Relaxed structures from a DFT study of cyclo[C(CH3)CH2CH2CHCH] adsorbed on Ru(0001)

They can include metastable forms and reference structures, such as a clean host or a free molecule. Learned potentials proposed many of the starting structures, and made any amorphous part.

A slab (C6H9Ru64), relaxed in rev-vdW-DF2 with the first 32 atoms held:
79
Lattice="10.8425 0 0 -5.4212 9.3898 0 0 0 25" pbc="T T F"
Ru 0 1.565 6
Ru 2.711 1.565 6
Ru 5.421 1.565 6
Ru 8.132 1.565 6
Ru -1.355 3.912 6
Ru 1.355 3.912 6
Ru 4.066 3.912 6
Ru 6.777 3.912 6
Ru -2.711 6.26 6
Ru 0 6.26 6
Ru 2.711 6.26 6
Ru 5.421 6.26 6
Ru -4.066 8.607 6
Ru -1.355 8.607 6
Ru 1.355 8.607 6
Ru 4.066 8.607 6
Ru 1.355 0.783 8.138
Ru 4.066 0.783 8.138
Ru 6.777 0.783 8.138
Ru 9.487 0.783 8.138
Ru 0 3.13 8.138
Ru 2.711 3.13 8.138
Ru 5.421 3.13 8.138
Ru 8.132 3.13 8.138
Ru -1.355 5.477 8.138
Ru 1.355 5.477 8.138
Ru 4.066 5.477 8.138
Ru 6.777 5.477 8.138
Ru -2.711 7.825 8.138
Ru 0 7.825 8.138
Ru 2.711 7.825 8.138
Ru 5.421 7.825 8.138
Ru 0.005 6.251 10.243
Ru 0.006 1.562 10.273
Ru 2.72 1.564 10.275
Ru 5.431 1.56 10.265
Ru 8.135 1.562 10.277
Ru -1.351 3.906 10.273
Ru 1.363 3.917 10.261
Ru 4.073 3.911 10.267
Ru 6.784 3.912 10.267
Ru 2.715 6.247 10.255
Ru -2.705 6.252 10.273
Ru 5.429 6.255 10.273
Ru -4.064 8.601 10.272
Ru -1.339 8.608 10.267
Ru 1.355 8.61 10.268
Ru 4.08 8.611 10.276
Ru 1.36 0.778 12.327
Ru 4.055 0.805 12.327
Ru 6.789 0.804 12.332
Ru 9.494 0.797 12.335
Ru 0.001 3.097 12.324
Ru 2.726 3.124 12.325
Ru 5.424 3.129 12.335
Ru 8.134 3.128 12.335
Ru 4.093 5.457 12.32
Ru 6.774 5.481 12.335
Ru -2.748 7.845 12.316
Ru 2.741 7.825 12.325
Ru 5.435 7.822 12.33
Ru -1.381 5.454 12.363
Ru 1.38 5.484 12.383
Ru -0.021 7.856 12.381
C -0.099 6.371 14.2
H 2.815 7.426 14.294
H -1.009 5.712 14.359
C 1.237 5.818 14.508
C -0.185 7.783 14.536
H -1.152 8.189 14.848
H 0.581 3.802 15.016
C 2.049 7.018 15.031
H 1.428 9.134 15.231
H 2.309 4.104 15.309
C 1.308 4.561 15.353
C 1.033 8.118 15.386
H 2.704 6.731 15.871
H 1.086 4.794 16.413
H 0.747 8.037 16.453

A slab (C6H9Ru64), relaxed in rev-vdW-DF2 with the first 32 atoms held:
79
Lattice="10.8425 0 0 -5.4212 9.3898 0 0 0 25" pbc="T T F"
Ru 0 1.565 6
Ru 2.711 1.565 6
Ru 5.421 1.565 6
Ru 8.132 1.565 6
Ru -1.355 3.912 6
Ru 1.355 3.912 6
Ru 4.066 3.912 6
Ru 6.777 3.912 6
Ru -2.711 6.26 6
Ru 0 6.26 6
Ru 2.711 6.26 6
Ru 5.421 6.26 6
Ru -4.066 8.607 6
Ru -1.355 8.607 6
Ru 1.355 8.607 6
Ru 4.066 8.607 6
Ru 1.355 0.783 8.138
Ru 4.066 0.783 8.138
Ru 6.777 0.783 8.138
Ru 9.487 0.783 8.138
Ru 0 3.13 8.138
Ru 2.711 3.13 8.138
Ru 5.421 3.13 8.138
Ru 8.132 3.13 8.138
Ru -1.355 5.477 8.138
Ru 1.355 5.477 8.138
Ru 4.066 5.477 8.138
Ru 6.777 5.477 8.138
Ru -2.711 7.825 8.138
Ru 0 7.825 8.138
Ru 2.711 7.825 8.138
Ru 5.421 7.825 8.138
Ru -2.697 6.262 10.249
Ru 0.009 1.562 10.281
Ru 2.714 1.561 10.264
Ru 5.424 1.563 10.279
Ru 8.131 1.558 10.276
Ru -1.351 3.91 10.265
Ru 1.359 3.909 10.264
Ru 4.074 3.91 10.264
Ru 6.783 3.9 10.265
Ru 0.006 6.258 10.256
Ru 2.718 6.254 10.274
Ru 5.429 6.254 10.278
Ru -4.053 8.602 10.266
Ru -1.346 8.6 10.264
Ru 1.37 8.608 10.273
Ru 4.074 8.595 10.277
Ru 1.333 0.798 12.324
Ru 4.075 0.821 12.331
Ru 6.782 0.785 12.334
Ru 9.49 0.776 12.331
Ru 0.012 3.122 12.328
Ru 2.71 3.141 12.328
Ru 5.419 3.127 12.329
Ru 8.133 3.091 12.32
Ru 1.383 5.456 12.322
Ru 4.049 5.474 12.333
Ru 6.763 5.462 12.336
Ru 2.718 7.819 12.332
Ru 5.406 7.831 12.329
Ru -1.38 5.448 12.367
Ru 0.039 7.827 12.354
Ru -2.718 7.869 12.402
C -1.389 7.146 14.227
H 6.982 5.205 14.287
H -0.348 7.551 14.387
C -1.66 5.724 14.472
H 3.924 0.533 14.587
C -2.531 7.984 14.567
H -0.894 5.143 14.997
C -3.092 5.652 15.007
H 2.21 0.593 15.1
C -2.3 9.365 15.127
H 6.291 7.314 15.192
C -3.485 7.096 15.366
H 7.657 4.946 15.848
H -1.961 9.304 16.182
H -3.287 7.273 16.443

A slab (C6H9Ru64), relaxed in rev-vdW-DF2 with the first 32 atoms held:
79
Lattice="10.8425 0 0 -5.4212 9.3898 0 0 0 25" pbc="T T F"
Ru 0 1.565 6
Ru 2.711 1.565 6
Ru 5.421 1.565 6
Ru 8.132 1.565 6
Ru -1.355 3.912 6
Ru 1.355 3.912 6
Ru 4.066 3.912 6
Ru 6.777 3.912 6
Ru -2.711 6.26 6
Ru 0 6.26 6
Ru 2.711 6.26 6
Ru 5.421 6.26 6
Ru -4.066 8.607 6
Ru -1.355 8.607 6
Ru 1.355 8.607 6
Ru 4.066 8.607 6
Ru 1.355 0.783 8.138
Ru 4.066 0.783 8.138
Ru 6.777 0.783 8.138
Ru 9.487 0.783 8.138
Ru 0 3.13 8.138
Ru 2.711 3.13 8.138
Ru 5.421 3.13 8.138
Ru 8.132 3.13 8.138
Ru -1.355 5.477 8.138
Ru 1.355 5.477 8.138
Ru 4.066 5.477 8.138
Ru 6.777 5.477 8.138
Ru -2.711 7.825 8.138
Ru 0 7.825 8.138
Ru 2.711 7.825 8.138
Ru 5.421 7.825 8.138
Ru 5.426 1.559 10.244
Ru 0.007 1.561 10.271
Ru 2.718 1.559 10.28
Ru 8.138 1.554 10.252
Ru -1.342 3.916 10.277
Ru 1.353 3.905 10.274
Ru 4.084 3.913 10.267
Ru 6.774 3.914 10.271
Ru -2.708 6.258 10.276
Ru 0.007 6.256 10.273
Ru 2.72 6.258 10.272
Ru 5.431 6.253 10.268
Ru -4.057 8.608 10.267
Ru -1.353 8.601 10.272
Ru 1.361 8.608 10.255
Ru 4.071 8.607 10.264
Ru 1.347 0.781 12.334
Ru 9.515 0.763 12.32
Ru 0.005 3.127 12.329
Ru 2.678 3.149 12.325
Ru 8.158 3.13 12.327
Ru -1.346 5.494 12.335
Ru 1.35 5.483 12.323
Ru 4.065 5.514 12.323
Ru 6.784 5.499 12.333
Ru -2.709 7.823 12.336
Ru 0.003 7.792 12.321
Ru 2.719 7.816 12.324
Ru 5.423 7.829 12.333
Ru 4.043 0.754 12.365
Ru 6.805 0.796 12.365
Ru 5.387 3.162 12.408
C 5.303 1.685 14.214
H 8.217 2.826 14.303
H 4.417 0.994 14.367
C 6.664 1.188 14.464
C 5.163 3.087 14.581
H 2.968 3.17 14.594
H 6.762 0.232 14.989
C 7.452 2.377 15.021
C 3.852 3.589 15.132
H 3.777 4.688 15.093
H 6.763 4.475 15.23
C 6.407 3.444 15.392
H 8.107 2.087 15.858
H 3.735 3.279 16.19
H 6.148 3.355 16.467

A slab (C6H9Ru64), relaxed in rev-vdW-DF2 with the first 32 atoms held:
79
Lattice="10.8425 0 0 -5.4212 9.3898 0 0 0 25" pbc="T T F"
Ru 0 1.565 6
Ru 2.711 1.565 6
Ru 5.421 1.565 6
Ru 8.132 1.565 6
Ru -1.355 3.912 6
Ru 1.355 3.912 6
Ru 4.066 3.912 6
Ru 6.777 3.912 6
Ru -2.711 6.26 6
Ru 0 6.26 6
Ru 2.711 6.26 6
Ru 5.421 6.26 6
Ru -4.066 8.607 6
Ru -1.355 8.607 6
Ru 1.355 8.607 6
Ru 4.066 8.607 6
Ru 1.355 0.783 8.138
Ru 4.066 0.783 8.138
Ru 6.777 0.783 8.138
Ru 9.487 0.783 8.138
Ru 0 3.13 8.138
Ru 2.711 3.13 8.138
Ru 5.421 3.13 8.138
Ru 8.132 3.13 8.138
Ru -1.355 5.477 8.138
Ru 1.355 5.477 8.138
Ru 4.066 5.477 8.138
Ru 6.777 5.477 8.138
Ru -2.711 7.825 8.138
Ru 0 7.825 8.138
Ru 2.711 7.825 8.138
Ru 5.421 7.825 8.138
Ru 1.364 8.603 10.243
Ru 0.014 1.559 10.274
Ru 2.711 1.569 10.279
Ru 5.437 1.564 10.27
Ru 8.127 1.565 10.268
Ru -1.349 3.911 10.272
Ru 1.362 3.908 10.274
Ru 4.077 3.911 10.278
Ru 6.78 3.906 10.268
Ru -2.702 6.257 10.264
Ru 0.005 6.261 10.255
Ru 2.721 6.253 10.273
Ru 5.426 6.26 10.267
Ru -4.059 8.603 10.271
Ru -1.348 8.595 10.252
Ru 4.072 8.601 10.28
Ru 1.357 0.779 12.329
Ru 4.048 0.78 12.327
Ru 9.529 0.801 12.325
Ru 0.013 3.137 12.324
Ru 2.709 3.146 12.334
Ru 5.423 3.151 12.331
Ru 8.142 3.166 12.323
Ru 1.357 5.443 12.32
Ru -1.358 5.468 12.325
Ru 4.071 5.475 12.336
Ru 6.777 5.48 12.332
Ru -2.733 7.803 12.32
Ru 5.434 7.823 12.333
Ru 6.818 0.818 12.408
Ru -0.02 7.839 12.363
Ru 2.738 7.8 12.364
C 1.478 8.727 14.208
H 3.987 0.476 14.3
H 2.365 8.034 14.361
C 0.118 8.227 14.461
C 7.039 0.738 14.581
H 9.233 0.824 14.592
C 4.75 0.025 15.018
H 0.024 7.271 14.988
C 8.349 1.241 15.13
H 8.424 2.34 15.091
H 5.439 2.122 15.236
C 5.794 1.091 15.393
H -1.328 9.123 15.853
H 8.469 0.93 16.188
H 6.054 0.994 16.467

A slab (C6H9Ru64), relaxed in rev-vdW-DF2 with the first 32 atoms held:
79
Lattice="10.8425 0 0 -5.4212 9.3898 0 0 0 25" pbc="T T F"
Ru 0 1.565 6
Ru 2.711 1.565 6
Ru 5.421 1.565 6
Ru 8.132 1.565 6
Ru -1.355 3.912 6
Ru 1.355 3.912 6
Ru 4.066 3.912 6
Ru 6.777 3.912 6
Ru -2.711 6.26 6
Ru 0 6.26 6
Ru 2.711 6.26 6
Ru 5.421 6.26 6
Ru -4.066 8.607 6
Ru -1.355 8.607 6
Ru 1.355 8.607 6
Ru 4.066 8.607 6
Ru 1.355 0.783 8.138
Ru 4.066 0.783 8.138
Ru 6.777 0.783 8.138
Ru 9.487 0.783 8.138
Ru 0 3.13 8.138
Ru 2.711 3.13 8.138
Ru 5.421 3.13 8.138
Ru 8.132 3.13 8.138
Ru -1.355 5.477 8.138
Ru 1.355 5.477 8.138
Ru 4.066 5.477 8.138
Ru 6.777 5.477 8.138
Ru -2.711 7.825 8.138
Ru 0 7.825 8.138
Ru 2.711 7.825 8.138
Ru 5.421 7.825 8.138
Ru 6.781 3.908 10.244
Ru 0.005 1.566 10.268
Ru 2.723 1.562 10.267
Ru 5.428 1.563 10.28
Ru 8.146 1.569 10.268
Ru -1.349 3.901 10.271
Ru 1.364 3.904 10.278
Ru 4.068 3.906 10.272
Ru -2.711 6.261 10.252
Ru 0.016 6.257 10.277
Ru 2.717 6.256 10.274
Ru 5.434 6.256 10.255
Ru -4.056 8.601 10.264
Ru -1.347 8.603 10.27
Ru 1.358 8.599 10.274
Ru 4.077 8.604 10.273
Ru 6.778 0.737 12.326
Ru 1.361 0.78 12.332
Ru 4.064 0.772 12.334
Ru 9.521 0.761 12.323
Ru 0.026 3.118 12.331
Ru 2.714 3.129 12.337
Ru -1.339 5.496 12.328
Ru 1.378 5.472 12.334
Ru 4.045 5.489 12.32
Ru 0.005 7.826 12.329
Ru 2.719 7.81 12.323
Ru 5.423 7.834 12.325
Ru -2.706 7.856 12.321
Ru 5.393 3.118 12.366
Ru 8.146 3.076 12.407
Ru 6.806 5.489 12.363
C 6.833 3.75 14.217
H -1.558 5.699 14.295
H 5.791 3.331 14.373
C 7.085 5.178 14.461
H 6.953 0.985 14.6
C 7.976 2.928 14.583
C -2.332 5.265 15.014
H 6.309 5.744 14.99
H 8.673 0.926 15.088
C 7.76 1.542 15.133
H -0.862 3.618 15.228
C -1.932 3.828 15.389
H -2.252 5.981 15.847
H 7.438 1.594 16.193
H 8.701 3.654 16.464
